Relaxed structures from a DFT study of the etch step (*O)3SiF + CF2(g) → (*O)2SiF-CF2-*O (CF2 inserting into the Si-O back bond) on α-cristobalite SiO2(101) with 4.9 single silanols per nm²

They can include metastable forms, forms that only their symmetry keeps from distorting, and reference structures, such as a clean host or a free molecule. Many lattices were held, and may come from another functional. Learned potentials proposed many of the starting structures, and made any amorphous part.

A slab (1 C, 3 F, 15 H, 63 O and 32 Si atoms), relaxed in r2SCAN+rVV10 with the first 40 atoms held:
114
Lattice="12.8567 0 0 -2.0524 12.6918 0 0 0 25" pbc="T T F"
H 7.08 2.814 6
H 3.353 5.987 6
H -0.375 9.16 6
H 8.755 12.333 6
H 1.73 0.184 6.474
H 10.859 3.357 6.474
H 7.132 6.53 6.474
H 3.405 9.703 6.474
O 5.86 1.102 7.332
O 2.133 4.275 7.332
O 11.262 7.448 7.332
O 7.535 10.621 7.332
Si 6.589 2.542 7.355
Si 2.862 5.715 7.355
Si -0.866 8.888 7.355
Si 8.264 12.061 7.355
Si 2.254 0.295 7.843
O 9.267 0.518 7.774
Si 11.383 3.467 7.843
O 5.539 3.691 7.774
Si 7.656 6.64 7.843
O 1.812 6.864 7.774
Si 3.929 9.813 7.843
O 10.941 10.037 7.774
O 0 2.816 7.898
O 9.129 5.989 7.898
O 5.402 9.162 7.898
O 1.675 12.335 7.898
Si 5.232 0.017 8.345
O 2.383 1.84 8.29
Si 1.505 3.19 8.345
O 11.512 5.013 8.29
Si 10.634 6.363 8.345
O 7.785 8.186 8.29
Si 6.907 9.536 8.345
O 4.058 11.358 8.29
O 7.806 2.577 8.414
O 4.078 5.75 8.414
O 0.351 8.923 8.414
O 9.481 12.096 8.414
Si 9.109 1.722 8.847
Si 5.38 4.893 8.849
O 10.409 2.678 8.866
O 6.68 5.85 8.865
Si 1.65 8.063 8.853
O 2.953 9.021 8.866
Si 10.778 11.237 8.852
O -0.773 12.191 8.867
O 5.23 0.634 9.841
O 1.536 3.84 9.818
O 10.668 7.015 9.818
O 6.907 10.173 9.83
O 8.936 1.148 10.348
O 5.211 4.297 10.343
O 1.451 7.471 10.342
O 10.554 10.663 10.343
O 0.131 2.14 11.232
O 9.204 5.356 11.22
Si 4.589 0.417 11.308
Si 0.879 3.577 11.262
Si 9.997 6.769 11.258
O 5.466 8.54 11.296
Si 6.269 9.942 11.293
O 1.767 11.688 11.341
O -0.165 4.762 11.599
O 8.981 7.974 11.596
O 3.588 1.637 11.651
O 5.268 11.163 11.653
Si 9.457 1.382 11.863
Si 5.707 4.536 11.865
Si 1.947 7.66 11.874
Si 11.077 10.842 11.867
O -0.315 10.192 12.025
O 10.916 0.749 12.106
O 7.171 3.909 12.138
O 3.416 7.029 12.084
O 9.577 2.948 12.229
O 5.829 6.104 12.21
O 2.075 9.225 12.253
O -1.627 12.403 12.259
O 5.784 0.462 12.407
Si 12.468 1.098 12.368
O 2.041 3.62 12.384
Si 8.718 4.309 12.361
O 11.157 6.769 12.386
Si 4.945 7.449 12.385
O 7.45 9.964 12.396
Si 1.207 10.58 12.392
Si -0.385 5.894 12.74
Si 5.081 12.337 12.739
O 8.402 0.627 12.829
Si 3.37 2.788 12.779
O 4.666 3.766 12.839
O 0.897 6.875 12.827
Si 8.76 9.086 12.756
O 10.039 10.074 12.841
O -0.171 1.781 13.832
O 8.942 4.982 13.83
O 5.071 8.037 13.887
O 1.275 11.158 13.905
H 0.7 1.66 14.234
O 3.074 2.163 14.242
H 9.854 4.957 14.159
O -0.752 5.178 14.158
H 5.955 8.232 14.222
O 8.422 8.361 14.17
F 4.878 11.698 14.171
H -0.341 4.325 14.342
H 8.745 7.462 14.301
H 2.094 11.054 14.397
H 3.864 2.044 14.802
F 6.96 2.132 14.874
C 5.818 2.602 15.273
F 6.058 3.813 15.673

A slab (1 C, 3 F, 15 H, 63 O and 32 Si atoms), relaxed in r2SCAN+rVV10 with the first 40 atoms held:
114
Lattice="12.8567 0 0 -2.0524 12.6918 0 0 0 25" pbc="T T F"
H 7.08 2.814 6
H 3.353 5.987 6
H -0.375 9.16 6
H 8.755 12.333 6
H 1.73 0.184 6.474
H 10.859 3.357 6.474
H 7.132 6.53 6.474
H 3.405 9.703 6.474
O 5.86 1.102 7.332
O 2.133 4.275 7.332
O 11.262 7.448 7.332
O 7.535 10.621 7.332
Si 6.589 2.542 7.355
Si 2.862 5.715 7.355
Si -0.866 8.888 7.355
Si 8.264 12.061 7.355
Si 2.254 0.295 7.843
O 9.267 0.518 7.774
Si 11.383 3.467 7.843
O 5.539 3.691 7.774
Si 7.656 6.64 7.843
O 1.812 6.864 7.774
Si 3.929 9.813 7.843
O 10.941 10.037 7.774
O 0 2.816 7.898
O 9.129 5.989 7.898
O 5.402 9.162 7.898
O 1.675 12.335 7.898
Si 5.232 0.017 8.345
O 2.383 1.84 8.29
Si 1.505 3.19 8.345
O 11.512 5.013 8.29
Si 10.634 6.363 8.345
O 7.785 8.186 8.29
Si 6.907 9.536 8.345
O 4.058 11.358 8.29
O 7.806 2.577 8.414
O 4.078 5.75 8.414
O 0.351 8.923 8.414
O 9.481 12.096 8.414
Si 9.106 1.717 8.855
O 10.409 2.672 8.861
Si 5.377 4.89 8.854
O 6.678 5.848 8.862
Si 1.649 8.064 8.855
O 2.953 9.022 8.867
Si 10.775 11.238 8.852
O -0.773 12.188 8.866
O 1.561 3.872 9.803
O 10.705 7.048 9.8
O 6.888 10.163 9.836
O 5.238 0.608 9.851
O 5.194 4.286 10.341
O 10.519 10.691 10.349
O 8.953 1.157 10.374
O 1.452 7.49 10.352
O 0.193 2.18 11.222
O 9.051 5.569 11.17
Si 9.994 6.877 11.228
O 1.615 11.648 11.204
Si 4.498 0.345 11.257
Si 0.923 3.624 11.256
O 5.498 8.434 11.263
Si 6.242 9.868 11.282
O 9.075 8.156 11.542
O 3.532 1.592 11.584
O -0.132 4.796 11.592
O 5.183 11.047 11.648
Si 9.552 1.594 11.818
O 9.74 3.189 11.919
Si 5.712 4.465 11.869
Si 1.924 7.685 11.891
Si 11.022 10.892 11.875
O -0.409 10.156 12.041
O 10.951 0.862 12.113
O 7.211 3.896 12.059
O 3.391 7.065 12.121
O -1.605 12.451 12.234
Si 8.728 4.41 12.254
O 5.771 6.022 12.272
O 2.013 9.255 12.28
Si 1.111 10.592 12.339
O 5.605 0.257 12.448
Si 12.517 1.161 12.368
O 2.101 3.673 12.367
O 11.13 6.768 12.374
Si 4.944 7.402 12.4
O 7.383 9.945 12.415
Si 3.366 2.73 12.731
Si -0.403 5.911 12.736
O 4.705 3.627 12.823
O 0.865 6.909 12.84
Si 8.747 9.16 12.768
O 9.954 10.23 12.891
Si 4.673 11.891 12.914
O 8.477 1.258 12.991
C 8.078 0.217 13.76
O -0.1 1.842 13.826
O 8.971 4.981 13.758
O 1.232 11.315 13.795
O 5.11 8.04 13.874
F 4.056 10.931 14.016
O 2.955 2.024 14.142
H 9.881 4.929 14.09
O -0.779 5.184 14.145
O 8.446 8.353 14.143
H 0.812 1.809 14.158
H 6.003 8.157 14.224
F 7.105 12.177 14.169
H 3.349 1.166 14.341
H -0.373 4.329 14.332
H 8.829 7.477 14.265
H 1.93 10.98 14.367
F 7.535 0.751 14.903

A slab (1 C, 3 F, 15 H, 63 O and 32 Si atoms), relaxed in r2SCAN+rVV10 with the first 40 atoms held:
114
Lattice="12.8567 0 0 -2.0524 12.6918 0 0 0 25" pbc="T T F"
H 7.08 2.814 6
H 3.353 5.987 6
H -0.375 9.16 6
H 8.755 12.333 6
H 1.73 0.184 6.474
H 10.859 3.357 6.474
H 7.132 6.53 6.474
H 3.405 9.703 6.474
O 5.86 1.102 7.332
O 2.133 4.275 7.332
O 11.262 7.448 7.332
O 7.535 10.621 7.332
Si 6.589 2.542 7.355
Si 2.862 5.715 7.355
Si -0.866 8.888 7.355
Si 8.264 12.061 7.355
Si 2.254 0.295 7.843
O 9.267 0.518 7.774
Si 11.383 3.467 7.843
O 5.539 3.691 7.774
Si 7.656 6.64 7.843
O 1.812 6.864 7.774
Si 3.929 9.813 7.843
O 10.941 10.037 7.774
O 0 2.816 7.898
O 9.129 5.989 7.898
O 5.402 9.162 7.898
O 1.675 12.335 7.898
Si 5.232 0.017 8.345
O 2.383 1.84 8.29
Si 1.505 3.19 8.345
O 11.512 5.013 8.29
Si 10.634 6.363 8.345
O 7.785 8.186 8.29
Si 6.907 9.536 8.345
O 4.058 11.358 8.29
O 7.806 2.577 8.414
O 4.078 5.75 8.414
O 0.351 8.923 8.414
O 9.481 12.096 8.414
Si 9.109 1.723 8.847
O 10.41 2.678 8.865
Si 5.377 4.89 8.855
O 6.68 5.847 8.866
Si 1.65 8.067 8.858
O 2.956 9.019 8.866
Si 10.776 11.238 8.851
O -0.773 12.189 8.867
O 5.273 0.635 9.834
O 1.537 3.832 9.823
O 10.667 7.01 9.82
O 6.9 10.164 9.835
O 8.933 1.153 10.349
O 5.184 4.294 10.345
O 10.531 10.67 10.342
O 1.45 7.524 10.369
O 0.109 2.134 11.222
O 9.174 5.35 11.199
O 1.757 11.645 11.228
Si 4.587 0.371 11.266
Si 0.873 3.564 11.263
Si 9.98 6.755 11.251
O 5.476 8.506 11.299
Si 6.265 9.918 11.297
O 3.563 1.579 11.581
O -0.16 4.757 11.601
O 8.97 7.966 11.586
O 5.256 11.133 11.662
Si 9.425 1.393 11.873
Si 5.655 4.496 11.884
Si 1.915 7.701 11.914
Si 11.049 10.847 11.866
O -0.337 10.208 12.006
O 10.884 0.764 12.137
O 7.137 3.901 12.125
O 3.385 7.081 12.134
O 9.544 2.958 12.245
O 5.755 6.061 12.255
O -1.666 12.407 12.271
O 5.736 0.396 12.414
Si 12.439 1.11 12.372
O 2.034 3.581 12.391
Si 8.676 4.317 12.352
O 11.133 6.744 12.386
Si 4.932 7.443 12.408
O 2.018 9.254 12.363
O 7.443 9.951 12.402
Si 1.177 10.636 12.368
Si 3.344 2.693 12.74
Si -0.402 5.882 12.745
Si 5.058 12.314 12.739
O 8.353 0.636 12.818
O 4.619 3.685 12.83
O 0.863 6.884 12.838
Si 8.751 9.069 12.755
O 10.026 10.062 12.843
O -0.18 1.812 13.826
O 8.899 5.025 13.806
O 1.28 11.424 13.782
O 5.109 8.057 13.896
O 3.003 1.931 14.14
H 3.257 0.997 14.189
H 0.729 1.772 14.16
H 9.803 4.978 14.151
O -0.757 5.153 14.159
H 6.012 8.204 14.209
O 8.42 8.325 14.163
F 4.905 11.678 14.184
H -0.412 4.262 14.293
H 8.692 7.403 14.251
H 1.832 11.047 14.51
C 3.061 10.582 15.888
F 3.727 9.498 16.086
F 3.487 11.437 16.767

A slab (1 C, 3 F, 15 H, 63 O and 32 Si atoms), relaxed in r2SCAN+rVV10 with the first 40 atoms held:
114
Lattice="12.8567 0 0 -2.0524 12.6918 0 0 0 25" pbc="T T F"
H 7.08 2.814 6
H 3.353 5.987 6
H -0.375 9.16 6
H 8.755 12.333 6
H 1.73 0.184 6.474
H 10.859 3.357 6.474
H 7.132 6.53 6.474
H 3.405 9.703 6.474
O 5.86 1.102 7.332
O 2.133 4.275 7.332
O 11.262 7.448 7.332
O 7.535 10.621 7.332
Si 6.589 2.542 7.355
Si 2.862 5.715 7.355
Si -0.866 8.888 7.355
Si 8.264 12.061 7.355
Si 2.254 0.295 7.843
O 9.267 0.518 7.774
Si 11.383 3.467 7.843
O 5.539 3.691 7.774
Si 7.656 6.64 7.843
O 1.812 6.864 7.774
Si 3.929 9.813 7.843
O 10.941 10.037 7.774
O 0 2.816 7.898
O 9.129 5.989 7.898
O 5.402 9.162 7.898
O 1.675 12.335 7.898
Si 5.232 0.017 8.345
O 2.383 1.84 8.29
Si 1.505 3.19 8.345
O 11.512 5.013 8.29
Si 10.634 6.363 8.345
O 7.785 8.186 8.29
Si 6.907 9.536 8.345
O 4.058 11.358 8.29
O 7.806 2.577 8.414
O 4.078 5.75 8.414
O 0.351 8.923 8.414
O 9.481 12.096 8.414
Si 9.111 1.723 8.849
O 10.41 2.679 8.865
Si 5.378 4.891 8.854
O 6.68 5.849 8.864
Si 1.649 8.064 8.853
O 2.952 9.021 8.867
Si 10.777 11.237 8.85
O -0.772 12.188 8.868
O 5.234 0.627 9.844
O 1.537 3.848 9.813
O 10.675 7.021 9.814
O 6.906 10.168 9.833
O 5.2 4.299 10.347
O 1.445 7.478 10.344
O 10.538 10.662 10.339
O 8.953 1.155 10.355
O 0.156 2.13 11.226
O 9.194 5.359 11.191
Si 9.993 6.767 11.247
Si 4.595 0.423 11.313
Si 0.883 3.578 11.256
O 5.459 8.543 11.307
Si 6.273 9.939 11.298
O 1.756 11.701 11.352
O -0.179 4.75 11.59
O 8.978 7.973 11.583
O 3.598 1.644 11.653
O 5.283 11.17 11.657
Si 9.466 1.403 11.873
Si 5.691 4.531 11.875
Si 1.932 7.657 11.878
Si 11.067 10.835 11.859
O -0.325 10.174 11.997
O 10.926 0.778 12.138
O 7.165 3.915 12.122
O 3.404 7.037 12.089
O 9.577 2.971 12.235
O 5.814 6.102 12.215
Si 8.705 4.326 12.346
O 2.041 9.217 12.286
O -1.633 12.392 12.259
O 5.79 0.459 12.413
Si 12.487 1.104 12.375
O 2.047 3.648 12.372
O 11.148 6.759 12.382
Si 4.935 7.448 12.392
O 7.453 9.956 12.402
Si 1.19 10.586 12.378
Si -0.398 5.879 12.734
Si 5.093 12.346 12.74
O 8.403 0.651 12.832
Si 3.358 2.791 12.782
O 4.651 3.765 12.848
O 0.884 6.862 12.826
Si 8.761 9.073 12.755
O 10.039 10.064 12.843
O -0.114 1.79 13.831
O 8.934 5.036 13.798
O 5.057 8.032 13.896
O 1.328 11.244 13.859
H 0.804 1.769 14.148
H 9.841 4.992 14.137
O 2.966 2.15 14.213
O -0.76 5.161 14.152
H 8.693 7.399 14.239
H 5.94 8.225 14.234
O 8.443 8.329 14.164
F 4.914 11.717 14.181
H -0.376 4.291 14.317
H 1.312 10.649 14.612
H 3.62 1.59 14.689
C 4.992 0.652 15.713
F 6.165 1.126 15.981
F 2.875 12.193 16.304

A slab (1 C, 3 F, 15 H, 63 O and 32 Si atoms), relaxed in r2SCAN+rVV10 with the first 40 atoms held:
114
Lattice="12.8567 0 0 -2.0524 12.6918 0 0 0 25" pbc="T T F"
H 7.08 2.814 6
H 3.353 5.987 6
H -0.375 9.16 6
H 8.755 12.333 6
H 1.73 0.184 6.474
H 10.859 3.357 6.474
H 7.132 6.53 6.474
H 3.405 9.703 6.474
O 5.86 1.102 7.332
O 2.133 4.275 7.332
O 11.262 7.448 7.332
O 7.535 10.621 7.332
Si 6.589 2.542 7.355
Si 2.862 5.715 7.355
Si -0.866 8.888 7.355
Si 8.264 12.061 7.355
Si 2.254 0.295 7.843
O 9.267 0.518 7.774
Si 11.383 3.467 7.843
O 5.539 3.691 7.774
Si 7.656 6.64 7.843
O 1.812 6.864 7.774
Si 3.929 9.813 7.843
O 10.941 10.037 7.774
O 0 2.816 7.898
O 9.129 5.989 7.898
O 5.402 9.162 7.898
O 1.675 12.335 7.898
Si 5.232 0.017 8.345
O 2.383 1.84 8.29
Si 1.505 3.19 8.345
O 11.512 5.013 8.29
Si 10.634 6.363 8.345
O 7.785 8.186 8.29
Si 6.907 9.536 8.345
O 4.058 11.358 8.29
O 7.806 2.577 8.414
O 4.078 5.75 8.414
O 0.351 8.923 8.414
O 9.481 12.096 8.414
Si 9.109 1.722 8.847
O 10.409 2.678 8.865
Si 5.379 4.893 8.85
O 6.68 5.85 8.865
Si 1.65 8.064 8.853
O 2.953 9.02 8.867
Si 10.778 11.237 8.852
O -0.772 12.19 8.867
O 5.231 0.632 9.841
O 1.536 3.843 9.816
O 10.669 7.015 9.817
O 6.905 10.173 9.831
O 8.937 1.147 10.348
O 5.209 4.296 10.344
O 1.45 7.474 10.343
O 10.553 10.664 10.344
O 0.13 2.141 11.228
O 9.198 5.36 11.218
Si 4.588 0.418 11.308
Si 0.877 3.578 11.259
Si 9.995 6.77 11.256
O 5.463 8.541 11.298
Si 6.268 9.942 11.294
O 1.765 11.69 11.343
O 3.587 1.639 11.647
O -0.168 4.763 11.594
O 8.981 7.977 11.593
O 5.269 11.165 11.654
Si 9.456 1.385 11.863
Si 5.702 4.534 11.867
Si 1.944 7.662 11.875
Si 11.075 10.844 11.867
O -0.317 10.194 12.024
O 10.915 0.752 12.11
O 7.169 3.91 12.139
O 3.413 7.031 12.086
O 9.576 2.952 12.226
O 5.824 6.103 12.211
O 2.072 9.226 12.257
O -1.629 12.404 12.259
O 5.782 0.463 12.409
Si 12.468 1.101 12.367
O 2.04 3.624 12.379
Si 8.715 4.312 12.36
O 11.154 6.768 12.385
Si 4.943 7.449 12.387
O 7.448 9.963 12.397
Si 1.204 10.583 12.394
Si -0.388 5.893 12.738
Si 5.08 12.34 12.74
O 8.399 0.633 12.828
Si 3.365 2.788 12.777
O 4.662 3.764 12.842
O 0.893 6.875 12.825
Si 8.759 9.087 12.756
O 10.036 10.077 12.841
O -0.166 1.789 13.828
O 8.94 4.986 13.828
O 5.069 8.037 13.889
O 1.276 11.165 13.905
H 0.709 1.675 14.224
O 3.052 2.158 14.234
H 9.853 4.961 14.156
O -0.752 5.172 14.155
H 5.953 8.233 14.223
O 8.423 8.358 14.169
F 4.882 11.702 14.174
H -0.354 4.31 14.325
H 8.741 7.456 14.294
H 2.082 11.027 14.409
H 3.836 2.009 14.797
F 6.91 2.032 14.952
C 5.765 2.501 15.338
F 6.011 3.686 15.806

A slab (1 C, 3 F, 15 H, 63 O and 32 Si atoms), relaxed in r2SCAN+rVV10 with the first 40 atoms held:
114
Lattice="12.8567 0 0 -2.0524 12.6918 0 0 0 25" pbc="T T F"
H 7.08 2.814 6
H 3.353 5.987 6
H -0.375 9.16 6
H 8.755 12.333 6
H 1.73 0.184 6.474
H 10.859 3.357 6.474
H 7.132 6.53 6.474
H 3.405 9.703 6.474
O 5.86 1.102 7.332
O 2.133 4.275 7.332
O 11.262 7.448 7.332
O 7.535 10.621 7.332
Si 6.589 2.542 7.355
Si 2.862 5.715 7.355
Si -0.866 8.888 7.355
Si 8.264 12.061 7.355
Si 2.254 0.295 7.843
O 9.267 0.518 7.774
Si 11.383 3.467 7.843
O 5.539 3.691 7.774
Si 7.656 6.64 7.843
O 1.812 6.864 7.774
Si 3.929 9.813 7.843
O 10.941 10.037 7.774
O 0 2.816 7.898
O 9.129 5.989 7.898
O 5.402 9.162 7.898
O 1.675 12.335 7.898
Si 5.232 0.017 8.345
O 2.383 1.84 8.29
Si 1.505 3.19 8.345
O 11.512 5.013 8.29
Si 10.634 6.363 8.345
O 7.785 8.186 8.29
Si 6.907 9.536 8.345
O 4.058 11.358 8.29
O 7.806 2.577 8.414
O 4.078 5.75 8.414
O 0.351 8.923 8.414
O 9.481 12.096 8.414
Si 9.111 1.723 8.849
O 10.41 2.68 8.865
Si 5.378 4.891 8.854
O 6.68 5.849 8.864
Si 1.649 8.064 8.852
O 2.952 9.021 8.867
Si 10.777 11.237 8.85
O -0.772 12.188 8.868
O 5.234 0.626 9.844
O 1.535 3.849 9.812
O 10.674 7.021 9.815
O 6.907 10.167 9.833
O 5.2 4.299 10.347
O 1.444 7.479 10.344
O 10.538 10.662 10.339
O 8.954 1.156 10.355
O 0.151 2.135 11.227
O 9.189 5.362 11.191
Si 9.99 6.77 11.247
Si 4.592 0.425 11.312
Si 0.879 3.582 11.255
O 5.455 8.546 11.306
Si 6.27 9.941 11.297
O 1.749 11.705 11.35
O 3.597 1.648 11.648
O -0.182 4.755 11.587
O 8.976 7.977 11.582
O 5.281 11.174 11.65
Si 9.462 1.406 11.875
Si 5.688 4.533 11.877
Si 1.929 7.659 11.879
Si 11.063 10.838 11.86
O -0.33 10.176 12.002
O 10.922 0.783 12.145
O 7.161 3.918 12.127
O 3.401 7.041 12.091
O 9.572 2.974 12.235
O 5.809 6.104 12.215
Si 8.702 4.33 12.347
O 2.038 9.221 12.284
O -1.636 12.396 12.257
O 5.784 0.457 12.415
Si 12.485 1.109 12.377
O 2.044 3.652 12.37
O 11.143 6.761 12.382
Si 4.932 7.451 12.393
O 7.448 9.957 12.403
Si 1.187 10.589 12.378
Si -0.401 5.882 12.733
Si 5.09 12.345 12.737
O 8.396 0.654 12.831
Si 3.354 2.793 12.779
O 4.646 3.766 12.849
O 0.879 6.866 12.826
Si 8.758 9.076 12.755
O 10.034 10.069 12.843
O -0.111 1.794 13.832
O 8.933 5.041 13.799
O 5.056 8.037 13.896
O 1.329 11.247 13.859
H 0.81 1.776 14.144
H 9.841 4.997 14.137
O 2.959 2.146 14.207
O -0.762 5.161 14.15
H 8.69 7.401 14.238
H 5.939 8.23 14.233
O 8.44 8.331 14.164
F 4.915 11.708 14.175
H -0.378 4.291 14.314
H 1.314 10.653 14.613
H 3.608 1.577 14.68
C 4.975 0.641 15.687
F 6.154 1.12 15.92
F 2.876 12.188 16.291

A slab (1 C, 3 F, 15 H, 63 O and 32 Si atoms), relaxed in r2SCAN+rVV10 with the first 40 atoms held:
114
Lattice="12.8567 0 0 -2.0524 12.6918 0 0 0 25" pbc="T T F"
H 7.08 2.814 6
H 3.353 5.987 6
H -0.375 9.16 6
H 8.755 12.333 6
H 1.73 0.184 6.474
H 10.859 3.357 6.474
H 7.132 6.53 6.474
H 3.405 9.703 6.474
O 5.86 1.102 7.332
O 2.133 4.275 7.332
O 11.262 7.448 7.332
O 7.535 10.621 7.332
Si 6.589 2.542 7.355
Si 2.862 5.715 7.355
Si -0.866 8.888 7.355
Si 8.264 12.061 7.355
Si 2.254 0.295 7.843
O 9.267 0.518 7.774
Si 11.383 3.467 7.843
O 5.539 3.691 7.774
Si 7.656 6.64 7.843
O 1.812 6.864 7.774
Si 3.929 9.813 7.843
O 10.941 10.037 7.774
O 0 2.816 7.898
O 9.129 5.989 7.898
O 5.402 9.162 7.898
O 1.675 12.335 7.898
Si 5.232 0.017 8.345
O 2.383 1.84 8.29
Si 1.505 3.19 8.345
O 11.512 5.013 8.29
Si 10.634 6.363 8.345
O 7.785 8.186 8.29
Si 6.907 9.536 8.345
O 4.058 11.358 8.29
O 7.806 2.577 8.414
O 4.078 5.75 8.414
O 0.351 8.923 8.414
O 9.481 12.096 8.414
Si 9.106 1.717 8.855
O 10.409 2.671 8.86
Si 5.377 4.891 8.853
O 6.677 5.849 8.862
Si 1.65 8.064 8.854
O 2.954 9.021 8.868
Si 10.776 11.238 8.852
O -0.773 12.188 8.865
O 1.563 3.873 9.803
O 10.705 7.048 9.8
O 6.888 10.164 9.836
O 5.238 0.609 9.85
O 5.195 4.287 10.342
O 8.952 1.154 10.373
O 1.449 7.487 10.351
O 10.523 10.691 10.35
O 0.196 2.181 11.22
O 9.054 5.568 11.172
Si 9.996 6.877 11.23
O 1.62 11.646 11.205
Si 4.5 0.345 11.257
Si 0.925 3.625 11.255
O 5.502 8.433 11.262
Si 6.245 9.868 11.283
O 9.077 8.156 11.546
O 3.532 1.59 11.586
O -0.129 4.797 11.592
O 5.184 11.045 11.65
Si 9.555 1.591 11.815
O 9.744 3.187 11.914
Si 5.714 4.465 11.869
Si 1.926 7.683 11.888
Si 11.026 10.894 11.875
O -0.405 10.158 12.044
O 10.954 0.86 12.107
O 7.214 3.896 12.058
O 3.394 7.06 12.11
O -1.6 12.453 12.233
Si 8.731 4.407 12.254
O 5.774 6.022 12.275
O 2.018 9.253 12.274
Si 1.116 10.59 12.34
O 5.609 0.259 12.447
Si 12.519 1.162 12.365
O 2.104 3.673 12.366
O 11.135 6.77 12.374
Si 4.945 7.4 12.397
O 7.386 9.947 12.415
Si 3.367 2.729 12.732
Si -0.4 5.912 12.737
O 4.706 3.627 12.823
O 0.869 6.91 12.841
Si 8.751 9.163 12.77
O 9.957 10.233 12.891
Si 4.676 11.893 12.913
O 8.481 1.258 12.991
C 8.081 0.219 13.764
O -0.102 1.846 13.823
O 8.977 4.973 13.759
O 1.239 11.305 13.8
O 5.101 8.044 13.87
F 4.054 10.935 14.016
O 2.96 2.022 14.144
H 9.886 4.921 14.091
O -0.775 5.183 14.144
O 8.447 8.36 14.146
H 0.807 1.81 14.16
H 5.99 8.16 14.226
F 7.107 12.182 14.179
H 3.343 1.157 14.333
H -0.373 4.325 14.327
H 8.849 7.495 14.284
H 1.968 10.994 14.349
F 7.537 0.761 14.903

A slab (1 C, 3 F, 15 H, 63 O and 32 Si atoms), relaxed in r2SCAN+rVV10 with the first 40 atoms held:
114
Lattice="12.8567 0 0 -2.0524 12.6918 0 0 0 25" pbc="T T F"
H 7.08 2.814 6
H 3.353 5.987 6
H -0.375 9.16 6
H 8.755 12.333 6
H 1.73 0.184 6.474
H 10.859 3.357 6.474
H 7.132 6.53 6.474
H 3.405 9.703 6.474
O 5.86 1.102 7.332
O 2.133 4.275 7.332
O 11.262 7.448 7.332
O 7.535 10.621 7.332
Si 6.589 2.542 7.355
Si 2.862 5.715 7.355
Si -0.866 8.888 7.355
Si 8.264 12.061 7.355
Si 2.254 0.295 7.843
O 9.267 0.518 7.774
Si 11.383 3.467 7.843
O 5.539 3.691 7.774
Si 7.656 6.64 7.843
O 1.812 6.864 7.774
Si 3.929 9.813 7.843
O 10.941 10.037 7.774
O 0 2.816 7.898
O 9.129 5.989 7.898
O 5.402 9.162 7.898
O 1.675 12.335 7.898
Si 5.232 0.017 8.345
O 2.383 1.84 8.29
Si 1.505 3.19 8.345
O 11.512 5.013 8.29
Si 10.634 6.363 8.345
O 7.785 8.186 8.29
Si 6.907 9.536 8.345
O 4.058 11.358 8.29
O 7.806 2.577 8.414
O 4.078 5.75 8.414
O 0.351 8.923 8.414
O 9.481 12.096 8.414
Si 10.776 11.239 8.848
Si 9.107 1.716 8.855
O 10.409 2.67 8.859
Si 5.376 4.892 8.854
O 6.678 5.848 8.863
Si 1.647 8.065 8.852
O 2.954 9.02 8.869
O -0.772 12.188 8.865
O 1.574 3.876 9.8
O 10.679 7.044 9.806
O 6.919 10.15 9.838
O 5.244 0.594 9.859
O 5.18 4.303 10.346
O 1.425 7.501 10.35
O 10.528 10.686 10.342
O 8.957 1.143 10.37
O 0.203 2.179 11.201
O 9.053 5.582 11.224
O 1.628 11.637 11.223
Si 4.517 0.331 11.272
Si 0.934 3.62 11.25
Si 9.999 6.888 11.258
O 5.482 8.447 11.264
Si 6.273 9.859 11.28
O 3.559 1.579 11.607
O -0.119 4.789 11.591
O 9.097 8.174 11.594
O 5.226 11.06 11.613
Si 9.567 1.589 11.807
O 9.744 3.184 11.888
Si 5.715 4.467 11.869
Si 1.917 7.667 11.882
Si 11.043 10.899 11.859
O 7.208 3.879 12.022
O -0.4 10.13 12.025
O 10.968 0.856 12.097
O 3.39 7.041 12.056
O -1.564 12.46 12.198
Si 12.536 1.157 12.346
Si 8.721 4.39 12.267
O 5.773 6.023 12.297
O 2.016 9.232 12.311
Si 1.115 10.575 12.338
O 2.11 3.657 12.363
O 11.162 6.765 12.373
Si 4.934 7.392 12.379
O 7.385 9.914 12.437
O 5.619 0.215 12.468
Si 3.379 2.728 12.741
Si -0.391 5.894 12.745
O 4.712 3.631 12.83
Si 8.785 9.193 12.818
O 0.884 6.889 12.851
O 9.971 10.287 12.89
Si 4.716 11.872 12.898
O 8.499 1.255 12.992
C 8.097 0.215 13.76
O -0.084 1.836 13.806
O 8.888 4.863 13.802
O 1.259 11.346 13.768
O 5.177 7.978 13.872
F 4.185 10.819 13.975
H 0.827 1.809 14.141
H 9.778 5.042 14.134
H 4.796 8.832 14.104
O 2.971 2.033 14.158
O -0.744 5.16 14.151
F 7.123 12.186 14.19
H -0.425 4.259 14.283
O 8.698 8.476 14.257
H 3.41 1.205 14.382
H 7.9 7.982 14.469
H 1.335 10.808 14.56
F 7.53 0.748 14.892
